Relaxed crystal structures

Co3Ni13 (Amm2), relaxed in r2SCAN:
{"group": "Amm2", "cell": {"a": 4.92, "b": 8.053, "c": 8.525}, "sites": [["Co", "2a", 0, 0, 0], ["Co", "4c", 0.2481, 0, 0.2486], ["Ni", "2a", 0, 0, 0.4986], ["Ni", "2b", 0.5, 0, 0.0008], ["Ni", "2b", 0.5, 0, 0.4982], ["Ni", "4c", 0.2496, 0, 0.7499], ["Ni", "4d", 0, 0.2487, 0.3342], ["Ni", "4e", 0.5, 0.248, 0.333], ["Ni", "8f", 0.2507, 0.2484, 0.0835]]}

Gd3Ni6Si2 (Im-3m), relaxed in r2SCAN:
{"group": "Im-3m", "cell": {"a": 8.763}, "sites": [["Gd", "12e", 0.2865, 0, 0], ["Ni", "24h", 0, 0.3299, 0.3299], ["Si", "8c", 0.25, 0.25, 0.25]]}

GdNi (Cmcm), relaxed in r2SCAN:
{"group": "Cmcm", "cell": {"a": 3.773, "b": 10.36, "c": 4.166}, "sites": [["Gd", "4c", 0, 0.1393, 0.25], ["Ni", "4c", 0, 0.4311, 0.25]]}

Gd3Ni6Sn2 (Im-3m), relaxed in r2SCAN:
{"group": "Im-3m", "cell": {"a": 9.139}, "sites": [["Gd", "12e", 0.2942, 0, 0], ["Ni", "24h", 0, 0.3428, 0.3428], ["Sn", "8c", 0.25, 0.25, 0.25]]}
